Relaxed crystal structures

CdZnSeS (Pna21), relaxed in r2SCAN:
{"group": "Pna2_1", "cell": {"a": 7.077, "b": 8.153, "c": 6.627}, "sites": [["Zn", "4a", 0.0706, 0.1178, 0.006], ["Cd", "4a", 0.0949, 0.6287, 0.9888], ["S", "4a", 0.067, 0.1127, 0.3591], ["Se", "4a", 0.1001, 0.6371, 0.3892]]}

CdZnSeS (Pca21), relaxed in r2SCAN:
{"group": "Pca2_1", "cell": {"a": 7.06, "b": 8.144, "c": 6.667}, "sites": [["Zn", "4a", 0.079, 0.1247, 0], ["Cd", "4a", 0.0873, 0.6304, 0.0176], ["Se", "4a", 0.0954, 0.1134, 0.3692], ["S", "4a", 0.0703, 0.6344, 0.3992]]}

CdZnSeS (Pmn21), relaxed in r2SCAN:
{"group": "Pmn2_1", "cell": {"a": 4.073, "b": 7.067, "c": 6.667}, "sites": [["Zn", "2a", 0, 0.0881, 0], ["Cd", "2a", 0, 0.4157, 0.5167], ["Se", "2a", 0, 0.0676, 0.3699], ["S", "2a", 0, 0.4023, 0.8976]]}

Cd2Zn3Se3S2 (Cmc21), relaxed in r2SCAN:
{"group": "Cmc2_1", "cell": {"a": 20.306, "b": 7.029, "c": 6.647}, "sites": [["Zn", "4a", 0, 0.33, 0], ["Zn", "8b", 0.0973, 0.8301, 0], ["Cd", "8b", 0.1992, 0.3383, 0.0178], ["Se", "4a", 0, 0.3407, 0.3716], ["Se", "8b", 0.0959, 0.8424, 0.3704], ["S", "8b", 0.1945, 0.3184, 0.3996]]}

Cd5Zn7Se8S4 (P1), relaxed in r2SCAN:
{"group": "P1", "cell": {"a": 12.181, "b": 7.071, "c": 6.683, "alpha": 90.03, "beta": 90.07, "gamma": 89.88}, "sites": [["Cd", "1a", 0, 0, 0], ["Cd", "1a", 0.3411, 0.0045, -0.0153], ["Zn", "1a", 0.6742, 0.0092, -0.0189], ["Cd", "1a", 0.5099, 0.1782, 0.4964], ["Zn", "1a", 0.1649, 0.1709, 0.4828], ["Zn", "1a", 0.8419, 0.1695, 0.4808], ["Cd", "1a", 0.5113, 0.5043, -0.0008], ["Zn", "1a", 0.1642, 0.5055, -0.0161], ["Zn", "1a", 0.8419, 0.5086, -0.0182], ["Cd", "1a", 0.0049, 0.6735, 0.4981], ["Zn", "1a", 0.3417, 0.6626, 0.484], ["Zn", "1a", 0.6702, 0.6703, 0.4815], ["S", "1a", 0.004, 0.0188, 0.3808], ["Se", "1a", 0.3304, 0.9956, 0.3793], ["Se", "1a", 0.6823, 0.9951, 0.3496], ["S", "1a", 0.5167, 0.1641, 0.8771], ["Se", "1a", 0.1677, 0.1853, 0.8492], ["Se", "1a", 0.8309, 0.1852, 0.8489], ["S", "1a", 0.5069, 0.5232, 0.3805], ["Se", "1a", 0.1794, 0.4953, 0.3511], ["Se", "1a", 0.8304, 0.4953, 0.3507], ["S", "1a", 0.0036, 0.6578, 0.8808], ["Se", "1a", 0.33, 0.6554, 0.8504], ["Se", "1a", 0.6828, 0.6849, 0.85]]}

CdZnSeS (P3m1), relaxed in r2SCAN:
{"group": "P3m1", "cell": {"a": 4.074, "c": 6.691}, "sites": [["Zn", "1b", "1/3", "2/3", 0], ["S", "1b", "1/3", "2/3", 0.3479], ["Cd", "1c", "2/3", "1/3", 0.4852], ["Se", "1c", "2/3", "1/3", 0.8808]]}

Cd2Zn3Se3S2 (P21), relaxed in r2SCAN:
{"group": "P2_1", "cell": {"a": 7.012, "b": 6.652, "c": 10.757, "beta": 109.3}, "sites": [["Cd", "2a", 0.9293, 0.0158, 0.6961], ["Cd", "2a", 0.1376, 0.017, 0.1065], ["Zn", "2a", 0.5398, 0.0002, 0.8992], ["Zn", "2a", 0.7381, -0.0006, 0.2991], ["Zn", "2a", 0.3279, -0.0009, 0.4984], ["S", "2a", 0.9367, 0.3989, 0.6882], ["S", "2a", 0.1426, 0.3994, 0.0989], ["Se", "2a", 0.516, 0.3695, 0.9017], ["Se", "2a", 0.7177, 0.369, 0.2994], ["Se", "2a", 0.3505, 0.3682, 0.5138]]}
